Relaxed structures from a DFT study of these cases:
- a layer of atomic O on the Al/Sc-terminated Al3Sc(111) surface; 10.3 O atoms/nm²
- subsurface interstitial O under the Al/Sc-terminated Al3Sc(111) surface
- inward diffusion of O at the Al/Sc-terminated Al3Sc(111) surface
- outward diffusion of O at the Al/Sc-terminated Al3Sc(111) surface
- the transition state for diffusion of O into the Al/Sc-terminated Al3Sc(111) surface

They can include metastable forms, forms that only their symmetry keeps from distorting, and reference structures, such as a clean host or a free molecule. Many lattices were held, and may come from another functional. Learned potentials proposed many of the starting structures, and made any amorphous part.

A slab (54 Al, 9 O and 18 Sc atoms), relaxed in rev-vdW-DF2 with the first 24 atoms held:
81
Lattice="10.0212 0 0 -5.0106 8.6786 0 0 0 25.3" pbc="T T F"
Sc 3.34 0 5.5
Al 8.351 0 5.5
Al 0.835 1.446 5.5
Al 5.846 1.446 5.5
Sc -1.67 2.893 5.5
Al 3.34 2.893 5.5
Al 0.835 4.339 5.5
Al 5.846 4.339 5.5
Al -1.67 5.786 5.5
Sc 3.34 5.786 5.5
Al -4.176 7.232 5.5
Al 0.835 7.232 5.5
Al 1.67 0 7.862
Sc 6.681 0 7.862
Al -0.835 1.446 7.862
Al 4.176 1.446 7.862
Sc 1.67 2.893 7.862
Al 6.681 2.893 7.862
Al -0.835 4.339 7.862
Al 4.175 4.339 7.862
Sc -3.34 5.786 7.862
Al 1.67 5.786 7.862
Al -0.835 7.232 7.862
Al 4.175 7.232 7.862
Al 5.012 0.002 10.235
Al 2.503 1.447 10.243
Al 7.517 1.447 10.233
Al 0.015 2.896 10.224
Sc 5.013 2.898 10.234
Al -2.507 4.347 10.23
Al 2.51 4.348 10.23
Al 5.014 5.79 10.234
Al -2.507 7.231 10.243
Sc 0.002 5.795 10.256
Al 2.503 7.25 10.251
Sc -5.005 8.678 10.255
Al 8.356 0.008 12.625
Al 0.845 1.439 12.612
Al 5.855 1.424 12.572
Sc -1.625 2.893 12.564
Al 3.36 2.895 12.606
Al 0.854 4.349 12.592
Al 5.861 4.365 12.577
Al -1.669 5.79 12.626
Sc 3.35 5.813 12.619
Al 0.834 7.248 12.648
Sc -1.673 8.668 12.631
Al -4.172 7.226 12.658
Al 6.694 2.895 14.731
Al 4.167 4.332 14.927
Al 1.692 5.843 14.943
Al 1.678 0.006 15
Al 4.113 1.449 14.965
Sc 1.674 2.933 14.951
Al -0.85 4.314 14.983
Sc 6.658 0.078 15.057
Al -0.829 1.516 15.078
Sc 6.672 5.737 15.098
Al -0.86 7.239 15.087
Al 4.17 7.239 15.11
O 6.232 0.887 17.282
Sc 5.451 2.887 17.27
O 6.278 4.84 17.338
Sc 0.117 5.615 17.288
Sc 0.112 0.12 17.403
Al 2.737 4.233 17.361
Al -0.01 8.328 17.435
Al 0.14 2.894 17.495
Al 5.017 6.047 17.483
Al 2.72 1.502 17.641
Al 2.661 7.288 17.867
Al 7.834 1.377 17.987
Al -2.325 7.059 18.031
Al -2.125 4.328 18.064
O 3.655 2.914 18.222
O 3.485 0.012 18.319
O 3.432 5.67 18.253
O 1.114 1.598 18.38
O 0.957 7.122 18.39
O -4.048 7.231 18.456
O 7.065 2.85 18.641

A slab (54 Al, 9 O and 18 Sc atoms), relaxed in rev-vdW-DF2 with the first 24 atoms held:
81
Lattice="10.0212 0 0 -5.0106 8.6786 0 0 0 25.3" pbc="T T F"
Sc 3.34 0 5.5
Al 8.351 0 5.5
Al 0.835 1.446 5.5
Al 5.846 1.446 5.5
Sc -1.67 2.893 5.5
Al 3.34 2.893 5.5
Al 0.835 4.339 5.5
Al 5.846 4.339 5.5
Al -1.67 5.786 5.5
Sc 3.34 5.786 5.5
Al -4.176 7.232 5.5
Al 0.835 7.232 5.5
Al 1.67 0 7.862
Sc 6.681 0 7.862
Al -0.835 1.446 7.862
Al 4.176 1.446 7.862
Sc 1.67 2.893 7.862
Al 6.681 2.893 7.862
Al -0.835 4.339 7.862
Al 4.175 4.339 7.862
Sc -3.34 5.786 7.862
Al 1.67 5.786 7.862
Al -0.835 7.232 7.862
Al 4.175 7.232 7.862
Al 5.011 0.004 10.235
Al 2.508 1.448 10.235
Al 7.524 1.455 10.234
Al 0.015 2.897 10.243
Sc 5.016 2.903 10.234
Al -2.499 4.345 10.231
Al 2.509 4.351 10.235
Al 5.012 5.794 10.231
Al -2.505 7.232 10.241
Al 2.501 7.247 10.243
Sc 0.003 0.007 10.259
Sc 0.004 5.791 10.259
Al 8.369 0.026 12.622
Al 0.848 1.434 12.626
Al 5.848 1.458 12.566
Sc -1.628 2.903 12.642
Al 3.349 2.901 12.566
Al 5.849 4.346 12.568
Al 0.849 4.368 12.622
Al -1.654 5.781 12.623
Sc 3.328 5.828 12.642
Al 0.817 7.237 12.626
Al 5.833 7.244 12.622
Sc -1.681 8.661 12.644
Sc 6.643 0.091 14.939
Al 4.193 1.477 14.877
Sc 1.767 2.906 14.939
Al 6.672 2.904 14.87
Al 4.189 4.337 14.87
Sc 6.645 5.725 14.935
Al -0.777 1.484 15.098
Al -0.765 4.334 15.095
Al 1.673 5.856 15.098
Al -0.866 7.211 15.096
Al 4.135 7.29 15.096
Al -3.345 8.641 15.096
Al 7.587 1.492 17.342
Al -2.437 4.342 17.337
Al 2.509 4.425 17.343
Al 4.978 5.846 17.337
Al 2.513 1.396 17.351
Sc 5.023 2.914 17.375
Al -0.049 8.661 17.352
Al 0.263 2.915 17.451
Al -2.608 7.055 17.462
Al 2.391 7.471 17.452
Sc 0.015 0.025 17.72
Sc 0.014 5.812 17.721
O 4.104 1.324 18.217
O 6.872 2.917 18.198
O 4.1 4.517 18.198
O 8.187 0.158 18.411
O 1.053 1.556 18.416
O 1.053 4.277 18.411
O -1.835 5.669 18.408
O 5.826 7.032 18.408
O 0.82 7.477 18.417

A slab (54 Al, 9 O and 18 Sc atoms), relaxed in rev-vdW-DF2 with the first 24 atoms held:
81
Lattice="10.0212 0 0 -5.0106 8.6786 0 0 0 25.3" pbc="T T F"
Sc 3.34 0 5.5
Al 8.351 0 5.5
Al 0.835 1.446 5.5
Al 5.846 1.446 5.5
Sc -1.67 2.893 5.5
Al 3.34 2.893 5.5
Al 0.835 4.339 5.5
Al 5.846 4.339 5.5
Al -1.67 5.786 5.5
Sc 3.34 5.786 5.5
Al -4.176 7.232 5.5
Al 0.835 7.232 5.5
Al 1.67 0 7.862
Sc 6.681 0 7.862
Al -0.835 1.446 7.862
Al 4.176 1.446 7.862
Sc 1.67 2.893 7.862
Al 6.681 2.893 7.862
Al -0.835 4.339 7.862
Al 4.175 4.339 7.862
Sc -3.34 5.786 7.862
Al 1.67 5.786 7.862
Al -0.835 7.232 7.862
Al 4.175 7.232 7.862
Al 5.014 0.006 10.237
Al 2.509 1.452 10.237
Al 7.52 1.453 10.235
Al 0.003 2.899 10.237
Al -2.501 4.345 10.237
Al 2.51 4.346 10.235
Al 5.014 5.792 10.237
Al -2.501 7.239 10.235
Al 2.509 7.238 10.237
Sc 0.005 0.009 10.253
Sc 5.016 2.902 10.253
Sc 0.005 5.794 10.253
Sc 3.346 0.005 12.629
Al 8.352 0.005 12.596
Al 5.851 1.449 12.596
Al 0.841 1.453 12.602
Sc -1.665 2.898 12.629
Al 3.341 2.898 12.596
Al 0.841 4.342 12.596
Al 5.851 4.346 12.602
Al -1.669 5.79 12.596
Sc 3.345 5.791 12.629
Al -4.17 7.234 12.596
Al 0.841 7.238 12.602
Sc 6.686 0.004 14.909
Sc 1.675 2.897 14.909
Sc -3.336 5.79 14.909
Al 1.68 0.003 15.001
Al 4.179 1.449 15.003
Al -0.832 1.452 15.004
Al 6.691 2.896 15.001
Al -0.832 4.341 15.003
Al 4.178 4.345 15.004
Al 1.68 5.789 15.001
Al -0.832 7.238 15.004
Al 4.179 7.235 15.002
Sc 5.019 2.886 17.432
Sc 0.009 5.779 17.432
Sc -5.002 8.671 17.432
Al 2.519 1.431 17.511
Al 7.533 1.453 17.527
Al -0.001 2.885 17.513
Al -2.492 4.324 17.511
Al 2.522 4.346 17.527
Al 5.01 5.778 17.512
Al -2.488 7.238 17.527
Al 2.519 7.217 17.511
Al -0.001 8.671 17.513
O 5.9 1.355 18.318
O 0.892 1.523 18.316
O 3.253 2.883 18.319
O 0.89 4.248 18.318
O 5.903 4.416 18.316
O -1.757 5.776 18.319
O -4.121 7.141 18.318
O 0.892 7.309 18.316
O 3.253 8.669 18.319

A slab (54 Al, 9 O and 18 Sc atoms), relaxed in rev-vdW-DF2 with the first 24 atoms held:
81
Lattice="10.0212 0 0 -5.0106 8.6786 0 0 0 25.3" pbc="T T F"
Sc 3.34 0 5.5
Al 8.351 0 5.5
Al 0.835 1.446 5.5
Al 5.846 1.446 5.5
Sc -1.67 2.893 5.5
Al 3.34 2.893 5.5
Al 0.835 4.339 5.5
Al 5.846 4.339 5.5
Al -1.67 5.786 5.5
Sc 3.34 5.786 5.5
Al -4.176 7.232 5.5
Al 0.835 7.232 5.5
Al 1.67 0 7.862
Sc 6.681 0 7.862
Al -0.835 1.446 7.862
Al 4.176 1.446 7.862
Sc 1.67 2.893 7.862
Al 6.681 2.893 7.862
Al -0.835 4.339 7.862
Al 4.175 4.339 7.862
Sc -3.34 5.786 7.862
Al 1.67 5.786 7.862
Al -0.835 7.232 7.862
Al 4.175 7.232 7.862
Al 5.009 0.001 10.227
Al 7.515 1.442 10.24
Al 2.499 1.454 10.239
Al 0.011 2.891 10.239
Al -2.503 4.337 10.227
Al 2.509 4.345 10.23
Al 5.024 5.789 10.238
Al -2.508 7.229 10.24
Al 2.502 7.245 10.238
Sc 0.001 0.002 10.252
Sc 5.012 2.894 10.252
Sc 0.001 5.788 10.252
Sc 3.31 0.008 12.607
Al 8.353 0.004 12.64
Al 0.837 1.448 12.64
Al 5.844 1.443 12.599
Sc -1.647 2.87 12.608
Al 3.337 2.907 12.602
Al 0.849 4.344 12.602
Al 5.863 4.34 12.603
Al -1.672 5.782 12.599
Sc 3.364 5.826 12.608
Al -4.172 7.236 12.639
Al 0.828 7.248 12.602
Al 4.137 1.475 14.902
Al 6.692 2.857 14.887
Al -0.791 4.321 14.903
Al 4.209 4.372 14.892
Al 1.682 5.832 14.891
Al -0.872 7.224 14.887
Sc 6.584 0.009 15.045
Sc 1.725 2.988 15.048
Sc -3.285 5.707 15.045
Al 1.647 0.012 15.216
Al -0.812 1.433 15.218
Al 4.188 7.253 15.222
Al 4.861 0.007 17.298
Al -2.424 4.213 17.298
Al 2.585 4.479 17.3
Al 7.61 1.332 17.415
Al 2.379 1.458 17.423
Al 0.076 2.793 17.424
Sc 5.018 2.897 17.386
Sc 0 5.795 17.386
Al 5.093 5.896 17.41
Al -2.653 7.258 17.415
Al 2.561 7.359 17.41
O 4.018 1.355 18.2
O 6.859 2.79 18.183
O -0.836 4.158 18.202
O 4.18 4.539 18.191
O 1.842 5.891 18.191
O -1.014 7.336 18.182
O 1.012 1.754 18.642
O 5.985 6.978 18.618
O 3.053 8.673 18.616
Sc 0.022 0.037 18.767

A slab (54 Al, 9 O and 18 Sc atoms), relaxed in rev-vdW-DF2 with the first 24 atoms held:
81
Lattice="10.0212 0 0 -5.0106 8.6786 0 0 0 25.3" pbc="T T F"
Sc 3.34 0 5.5
Al 8.351 0 5.5
Al 0.835 1.446 5.5
Al 5.846 1.446 5.5
Sc -1.67 2.893 5.5
Al 3.34 2.893 5.5
Al 0.835 4.339 5.5
Al 5.846 4.339 5.5
Al -1.67 5.786 5.5
Sc 3.34 5.786 5.5
Al -4.176 7.232 5.5
Al 0.835 7.232 5.5
Al 1.67 0 7.862
Sc 6.681 0 7.862
Al -0.835 1.446 7.862
Al 4.176 1.446 7.862
Sc 1.67 2.893 7.862
Al 6.681 2.893 7.862
Al -0.835 4.339 7.862
Al 4.175 4.339 7.862
Sc -3.34 5.786 7.862
Al 1.67 5.786 7.862
Al -0.835 7.232 7.862
Al 4.175 7.232 7.862
Al 5.012 0.004 10.232
Al 7.518 1.443 10.236
Al 2.502 1.455 10.239
Al 0.014 2.893 10.242
Sc 5.015 2.897 10.245
Al -2.502 4.339 10.225
Al 2.511 4.35 10.23
Al 5.026 5.795 10.24
Al -2.509 7.232 10.235
Al 2.504 7.251 10.24
Sc 0.004 0.008 10.258
Sc 0.002 5.79 10.251
Sc 3.307 0.005 12.606
Al 8.343 0.005 12.641
Al 5.842 1.441 12.593
Sc -1.647 2.871 12.598
Al 3.332 2.914 12.592
Al 5.857 4.336 12.599
Al 0.851 4.354 12.605
Al -1.673 5.782 12.593
Sc 3.358 5.824 12.597
Al 0.826 7.249 12.605
Al 5.844 7.232 12.645
Al 0.835 1.446 12.651
Al 4.13 1.478 14.887
Al 6.697 2.865 14.904
Al -0.787 4.294 14.9
Al 4.217 4.384 14.89
Al 1.705 5.852 14.907
Al -0.885 7.224 14.89
Sc 6.55 0.035 15.049
Sc 1.731 2.994 15.035
Sc -3.269 5.689 15.022
Al -0.816 1.414 15.191
Al 4.2 7.294 15.165
Al -3.348 8.64 15.24
O 4.039 7.08 17.076
Al -2.341 4.187 17.293
Sc -0.022 5.761 17.29
Al -0.188 8.676 17.297
Al 2.353 1.484 17.394
Al 0.025 2.881 17.418
Sc 4.994 2.888 17.359
Al 2.503 4.467 17.393
Al 7.578 1.457 17.468
Al 5.209 5.777 17.53
Al -2.569 7.128 17.47
Al 2.345 7.47 17.598
O 3.979 1.347 18.181
O 4.133 4.516 18.207
O -0.955 7.317 18.225
O 6.798 2.892 18.26
O 1.784 5.906 18.255
Sc 4.981 8.61 18.399
O 0.934 1.667 18.54
O 7.998 0.136 18.673
O -3.942 6.937 18.664

A slab (54 Al, 9 O and 18 Sc atoms), relaxed in rev-vdW-DF2 with the first 24 atoms held:
81
Lattice="10.0212 0 0 -5.0106 8.6786 0 0 0 25.3" pbc="T T F"
Sc 3.34 0 5.5
Al 8.351 0 5.5
Al 0.835 1.446 5.5
Al 5.846 1.446 5.5
Sc -1.67 2.893 5.5
Al 3.34 2.893 5.5
Al 0.835 4.339 5.5
Al 5.846 4.339 5.5
Al -1.67 5.786 5.5
Sc 3.34 5.786 5.5
Al -4.176 7.232 5.5
Al 0.835 7.232 5.5
Al 1.67 0 7.862
Sc 6.681 0 7.862
Al -0.835 1.446 7.862
Al 4.176 1.446 7.862
Sc 1.67 2.893 7.862
Al 6.681 2.893 7.862
Al -0.835 4.339 7.862
Al 4.175 4.339 7.862
Sc -3.34 5.786 7.862
Al 1.67 5.786 7.862
Al -0.835 7.232 7.862
Al 4.175 7.232 7.862
Al 5.025 0.001 10.224
Al 7.512 1.442 10.227
Al 2.509 1.455 10.226
Al 0.005 2.901 10.228
Al -2.509 4.348 10.219
Al 2.511 4.348 10.238
Al 5.02 5.799 10.243
Al -2.506 7.226 10.226
Al 2.513 7.247 10.244
Sc 0.01 0.016 10.281
Sc 5.011 2.901 10.254
Sc 0.008 5.789 10.253
Al 8.333 0.019 12.642
Al 5.838 1.44 12.603
Al 0.844 1.463 12.641
Al 3.318 2.89 12.608
Sc 8.319 2.897 12.563
Al 0.835 4.325 12.615
Al 5.851 4.352 12.61
Al -1.673 5.774 12.598
Sc 3.366 5.834 12.638
Al -4.156 7.221 12.641
Al 0.844 7.246 12.607
Sc -1.646 8.66 12.56
O 0.734 1.171 14.501
Al 4.14 1.46 14.893
Al 6.686 2.868 14.922
Al -0.802 4.275 14.909
Al 4.202 4.377 14.928
Al 1.703 5.832 14.945
Al -0.87 7.215 14.889
Sc 6.721 5.701 15.036
Sc 6.574 0.006 15.059
Sc 1.751 3.029 15.093
Al 9.102 1.476 15.281
Al 4.155 7.251 15.276
Al -3.229 8.587 15.361
Al -2.345 4.17 17.325
Sc -0.009 5.769 17.327
Al -0.177 8.669 17.318
Sc 4.995 2.932 17.412
Al 2.521 4.498 17.404
Al 5.021 5.872 17.426
Al 7.51 1.401 17.469
Al 2.389 1.58 17.468
Al 0.034 2.934 17.481
Al -2.582 7 17.51
Al 2.487 7.36 17.463
Sc 0.023 0.039 18.131
O 4.012 1.348 18.205
O -0.984 7.326 18.237
O 6.807 2.854 18.289
O 4.137 4.539 18.259
O 1.781 5.917 18.279
O 8.081 0.046 18.548
O 0.965 1.727 18.609
O 5.961 6.983 18.558

A slab (54 Al, 9 O and 18 Sc atoms), relaxed in rev-vdW-DF2 with the first 24 atoms held:
81
Lattice="10.0212 0 0 -5.0106 8.6786 0 0 0 25.3" pbc="T T F"
Sc 3.34 0 5.5
Al 8.351 0 5.5
Al 0.835 1.446 5.5
Al 5.846 1.446 5.5
Sc -1.67 2.893 5.5
Al 3.34 2.893 5.5
Al 0.835 4.339 5.5
Al 5.846 4.339 5.5
Al -1.67 5.786 5.5
Sc 3.34 5.786 5.5
Al -4.176 7.232 5.5
Al 0.835 7.232 5.5
Al 1.67 0 7.862
Sc 6.681 0 7.862
Al -0.835 1.446 7.862
Al 4.176 1.446 7.862
Sc 1.67 2.893 7.862
Al 6.681 2.893 7.862
Al -0.835 4.339 7.862
Al 4.175 4.339 7.862
Sc -3.34 5.786 7.862
Al 1.67 5.786 7.862
Al -0.835 7.232 7.862
Al 4.175 7.232 7.862
Sc 0.015 0.026 10.212
Al 5.013 0 10.247
Al 2.51 1.446 10.243
Al 7.512 1.461 10.226
Al -0.001 2.896 10.245
Al -2.506 4.338 10.241
Al 2.498 4.328 10.217
Al -2.489 7.236 10.22
Sc 5.006 2.898 10.266
Sc 0.007 5.784 10.268
Al 5.031 5.801 10.254
Al 2.508 7.261 10.26
Al 8.267 0.03 12.602
Al 5.817 1.437 12.644
Sc 8.358 2.847 12.639
Al 3.306 2.866 12.611
Al 0.822 4.309 12.617
Al 5.863 4.332 12.646
Sc 3.314 5.741 12.559
Al -1.668 5.76 12.64
Al -4.113 7.174 12.586
Al 0.816 7.25 12.643
Sc -1.72 8.662 12.645
Al 0.821 1.425 12.655
O 4.299 7.437 13.466
Al 4.197 4.376 14.927
Al 1.697 5.838 14.942
Al -0.893 7.208 14.946
Al 4.112 1.466 14.952
Al 6.685 2.851 14.969
Al -0.795 4.279 14.957
Sc 6.498 0.03 15.136
Sc 1.71 2.971 15.053
Sc -3.252 5.653 15.112
Al 9.195 1.425 15.3
Al 4.148 7.274 15.333
Al -3.351 8.645 15.359
Al 4.831 0.008 17.379
Sc 5.016 2.921 17.434
Al -2.354 4.191 17.369
Al 2.485 4.452 17.39
Sc -0.034 5.791 17.355
Al 7.531 1.409 17.518
Al 2.369 1.529 17.458
Al 0.019 2.915 17.48
Al 5.012 5.898 17.469
Al -2.598 7.091 17.543
Al 2.512 7.368 17.513
O 3.986 1.372 18.24
O 4.106 4.529 18.221
Sc 10.012 0 18.344
O 6.818 2.87 18.332
O 1.782 5.895 18.256
O -0.983 7.333 18.29
O 8.035 0.056 18.649
O 0.952 1.726 18.6
O 5.976 6.954 18.645

A slab (54 Al, 9 O and 18 Sc atoms), relaxed in rev-vdW-DF2 with the first 24 atoms held:
81
Lattice="10.0212 0 0 -5.0106 8.6786 0 0 0 25.3" pbc="T T F"
Sc 3.34 0 5.5
Al 8.351 0 5.5
Al 0.835 1.446 5.5
Al 5.846 1.446 5.5
Sc -1.67 2.893 5.5
Al 3.34 2.893 5.5
Al 0.835 4.339 5.5
Al 5.846 4.339 5.5
Al -1.67 5.786 5.5
Sc 3.34 5.786 5.5
Al -4.176 7.232 5.5
Al 0.835 7.232 5.5
Al 1.67 0 7.862
Sc 6.681 0 7.862
Al -0.835 1.446 7.862
Al 4.176 1.446 7.862
Sc 1.67 2.893 7.862
Al 6.681 2.893 7.862
Al -0.835 4.339 7.862
Al 4.175 4.339 7.862
Sc -3.34 5.786 7.862
Al 1.67 5.786 7.862
Al -0.835 7.232 7.862
Al 4.175 7.232 7.862
Al 5.013 0.002 10.22
Al 7.515 1.433 10.237
Al 2.501 1.469 10.215
Al 0.005 2.878 10.235
Al 2.507 4.347 10.228
Al 7.521 4.32 10.214
Sc 0.021 5.781 10.223
Al 5.01 5.786 10.235
Al -2.503 7.224 10.247
Al 2.517 7.248 10.241
Sc 5.009 2.9 10.263
Sc -4.996 8.671 10.298
Sc 3.333 0.047 12.544
Al -1.65 5.687 12.52
Al 5.823 1.455 12.6
Sc 8.336 2.833 12.599
Al 3.307 2.933 12.598
Al 0.825 4.336 12.588
Al 5.852 4.364 12.63
Sc 3.35 5.847 12.629
Al 0.782 7.24 12.599
Al 8.338 0.011 12.692
Al 0.808 1.478 12.66
Al -4.118 7.214 12.674
O -2.776 7.669 14.233
Al -0.959 7.17 14.848
Al 4.092 1.575 14.898
Al 6.631 2.867 14.932
Al -0.875 4.301 14.889
Al 4.141 4.38 14.911
Al 1.641 5.821 14.904
Sc 6.457 0.018 15.035
Sc 1.65 3.006 15.032
Sc 6.644 5.672 15.122
Al 9.123 1.415 15.178
Al 4.046 7.274 15.295
Al 1.458 0.102 15.497
Al 4.711 0.008 17.287
Sc -0.152 5.799 17.285
Al 7.476 1.427 17.426
Al -0.082 2.917 17.411
Sc 4.949 2.96 17.415
Al 7.584 4.185 17.381
Al 2.404 4.501 17.357
Al 4.944 5.863 17.442
Al 2.349 7.405 17.425
Al 2.285 1.645 17.453
Al -2.687 7.026 17.59
Sc 9.955 0.034 18.22
O 3.905 1.378 18.163
O 4.001 4.546 18.233
O 1.67 5.936 18.203
O 6.736 2.831 18.316
O -1.066 7.364 18.266
O 7.974 0.048 18.532
O 0.861 1.762 18.587
O 5.841 6.961 18.634

A slab (54 Al, 9 O and 18 Sc atoms), relaxed in rev-vdW-DF2 with the first 24 atoms held:
81
Lattice="10.0212 0 0 -5.0106 8.6786 0 0 0 25.3" pbc="T T F"
Sc 3.34 0 5.5
Al 8.351 0 5.5
Al 0.835 1.446 5.5
Al 5.846 1.446 5.5
Sc -1.67 2.893 5.5
Al 3.34 2.893 5.5
Al 0.835 4.339 5.5
Al 5.846 4.339 5.5
Al -1.67 5.786 5.5
Sc 3.34 5.786 5.5
Al -4.176 7.232 5.5
Al 0.835 7.232 5.5
Al 1.67 0 7.862
Sc 6.681 0 7.862
Al -0.835 1.446 7.862
Al 4.176 1.446 7.862
Sc 1.67 2.893 7.862
Al 6.681 2.893 7.862
Al -0.835 4.339 7.862
Al 4.175 4.339 7.862
Sc -3.34 5.786 7.862
Al 1.67 5.786 7.862
Al -0.835 7.232 7.862
Al 4.175 7.232 7.862
Al 5.011 0.003 10.229
Al 7.518 1.445 10.237
Al 2.501 1.452 10.237
Al 0.012 2.89 10.238
Sc 5.013 2.899 10.242
Al -2.504 4.338 10.231
Al 2.509 4.347 10.23
Sc -0.002 5.787 10.247
Al 5.022 5.791 10.238
Al -2.508 7.23 10.238
Al 2.503 7.245 10.239
Sc 0.005 0.002 10.255
Sc 3.321 0 12.613
Al 8.35 0.009 12.631
Al 0.838 1.436 12.647
Al 5.845 1.442 12.588
Sc -1.646 2.873 12.603
Al 3.342 2.905 12.597
Al 0.849 4.349 12.602
Al 5.853 4.33 12.603
Al -1.668 5.777 12.604
Sc 3.362 5.823 12.609
Al -4.17 7.231 12.64
Al 0.83 7.24 12.595
Al 4.155 1.465 14.918
Al 6.677 2.865 14.894
Al -0.8 4.315 14.91
Al 4.184 4.359 14.894
Al 1.679 5.834 14.894
Al -0.87 7.241 14.933
Sc 6.624 0.018 15.021
Sc 1.71 2.971 15.03
Sc 6.712 5.708 15.043
Al -0.817 1.452 15.231
Al 4.166 7.248 15.228
Al -3.368 8.66 15.155
Al -2.352 4.154 17.291
Al 2.487 4.515 17.347
Sc -0.044 5.772 17.326
Al -0.31 8.669 17.32
O 6.504 0.083 17.352
Al 2.312 1.424 17.393
Sc 5.004 2.931 17.398
Al 5.092 5.86 17.414
Al 0.096 2.943 17.451
Al -2.659 7.194 17.455
Al 2.747 7.405 17.591
Al 7.808 1.402 17.652
O 3.976 1.387 18.185
O 4.107 4.542 18.196
O 1.808 6.01 18.184
O 6.835 2.791 18.251
O -1.014 7.299 18.252
O 8.582 0.031 18.646
O 1.005 1.812 18.652
O 5.998 6.857 18.672
Sc 0.432 0.008 19.214

A slab (54 Al, 9 O and 18 Sc atoms), relaxed in rev-vdW-DF2 with the first 24 atoms held:
81
Lattice="10.0212 0 0 -5.0106 8.6786 0 0 0 25.3" pbc="T T F"
Sc 3.34 0 5.5
Al 8.351 0 5.5
Al 0.835 1.446 5.5
Al 5.846 1.446 5.5
Sc -1.67 2.893 5.5
Al 3.34 2.893 5.5
Al 0.835 4.339 5.5
Al 5.846 4.339 5.5
Al -1.67 5.786 5.5
Sc 3.34 5.786 5.5
Al -4.176 7.232 5.5
Al 0.835 7.232 5.5
Al 1.67 0 7.862
Sc 6.681 0 7.862
Al -0.835 1.446 7.862
Al 4.176 1.446 7.862
Sc 1.67 2.893 7.862
Al 6.681 2.893 7.862
Al -0.835 4.339 7.862
Al 4.175 4.339 7.862
Sc -3.34 5.786 7.862
Al 1.67 5.786 7.862
Al -0.835 7.232 7.862
Al 4.175 7.232 7.862
Al 5.019 0.001 10.23
Al 7.519 1.448 10.242
Al 2.504 1.452 10.229
Al 0.005 2.894 10.242
Sc 5.016 2.898 10.237
Al -2.501 4.34 10.236
Al 2.509 4.346 10.226
Al 5.026 5.792 10.237
Al -2.507 7.225 10.233
Al 2.507 7.248 10.235
Sc 0.004 0.007 10.27
Sc 0.006 5.786 10.251
Sc 3.334 0.001 12.566
Al 5.851 1.449 12.601
Sc -1.654 2.885 12.62
Al 3.344 2.906 12.577
Al 5.856 4.35 12.604
Al 0.836 4.356 12.615
Al -1.672 5.776 12.614
Sc 3.347 5.811 12.577
Al -4.17 7.222 12.648
Al 0.828 7.242 12.619
Al 0.837 1.427 12.673
Al 3.343 8.676 12.667
Al 4.156 1.467 14.843
Al 6.69 2.879 14.932
Al 4.196 4.4 14.907
Al 1.701 5.824 14.916
Al -0.88 7.225 14.921
Sc 1.721 2.98 15.002
Al -0.835 4.313 15.017
Sc 6.602 0.005 15.088
Al -0.8 1.446 15.131
Sc 6.706 5.739 15.129
Al -3.314 8.645 15.1
Al 4.192 7.267 15.179
Al 2.318 1.442 17.266
O 6.636 5.559 17.3
Al -0.264 8.631 17.277
Al 0.072 2.797 17.36
Sc 4.988 2.914 17.356
Al 2.512 4.461 17.358
Sc 0.031 5.769 17.41
Al 7.584 1.428 17.45
Al 2.641 7.455 17.516
Al -2.189 4.107 17.653
Al 5.005 6.108 17.849
O 3.913 1.351 18.09
O 4.142 4.552 18.183
O 1.874 5.962 18.209
O 6.752 2.811 18.297
O -1.035 7.368 18.302
O 0.921 1.442 18.435
O 8.011 0.163 18.708
Al -2.398 6.364 18.77
Sc 4.924 8.608 19.159
O -4.002 6.942 19.314

A slab (54 Al, 9 O and 18 Sc atoms), relaxed in rev-vdW-DF2 with the first 24 atoms held:
81
Lattice="10.0212 0 0 -5.0106 8.6786 0 0 0 25.3" pbc="T T F"
Sc 3.34 0 5.5
Al 8.351 0 5.5
Al 0.835 1.446 5.5
Al 5.846 1.446 5.5
Sc -1.67 2.893 5.5
Al 3.34 2.893 5.5
Al 0.835 4.339 5.5
Al 5.846 4.339 5.5
Al -1.67 5.786 5.5
Sc 3.34 5.786 5.5
Al -4.176 7.232 5.5
Al 0.835 7.232 5.5
Al 1.67 0 7.862
Sc 6.681 0 7.862
Al -0.835 1.446 7.862
Al 4.176 1.446 7.862
Sc 1.67 2.893 7.862
Al 6.681 2.893 7.862
Al -0.835 4.339 7.862
Al 4.175 4.339 7.862
Sc -3.34 5.786 7.862
Al 1.67 5.786 7.862
Al -0.835 7.232 7.862
Al 4.175 7.232 7.862
Al 5.01 0.004 10.24
Al 7.515 1.441 10.242
Al 2.499 1.451 10.236
Al 0.008 2.891 10.236
Sc 5.011 2.9 10.246
Al -2.5 4.339 10.23
Al 2.506 4.34 10.237
Sc 0.007 5.789 10.245
Al 5.025 5.789 10.233
Al -2.51 7.229 10.245
Al 2.501 7.246 10.234
Sc 5.007 8.673 10.246
Sc 3.318 0.01 12.631
Al 5.834 1.447 12.609
Al 0.848 1.466 12.58
Sc -1.657 2.878 12.611
Al 3.335 2.914 12.611
Al 0.85 4.351 12.613
Al 5.86 4.355 12.595
Al -1.66 5.782 12.604
Sc 3.368 5.831 12.587
Al 0.843 7.257 12.595
Al 8.377 0.013 12.659
Al -4.179 7.27 12.666
Al 6.648 2.895 14.907
Al -0.795 4.284 14.943
Al 4.187 4.366 14.884
Al 1.702 5.806 14.892
Al -0.807 7.181 14.89
Al 4.146 1.452 14.96
Sc -3.279 5.708 15.036
Sc 6.588 0.023 15.055
Al 9.034 1.511 15.123
Sc 1.725 2.963 15.078
Al 4.128 7.171 15.179
Al -3.151 8.576 15.198
O 0.668 1.152 15.853
Sc 0.02 5.796 17.327
Al 4.912 0.03 17.366
Sc 5.066 2.96 17.407
Al -2.326 4.272 17.356
Al 2.553 4.477 17.364
Al 5.14 5.876 17.387
Al 2.496 7.42 17.426
Al 2.553 1.525 17.521
Al 7.621 1.474 17.478
Al -2.525 7.194 17.489
Al 0.039 3.013 17.616
Sc 0.076 0.095 17.77
O 4.18 4.589 18.188
O 1.86 5.94 18.201
O 4.168 1.397 18.318
O 6.875 2.91 18.285
O -0.908 7.342 18.256
O 8.193 0.05 18.482
O 1.029 1.716 18.496
O -4.057 7.079 18.476
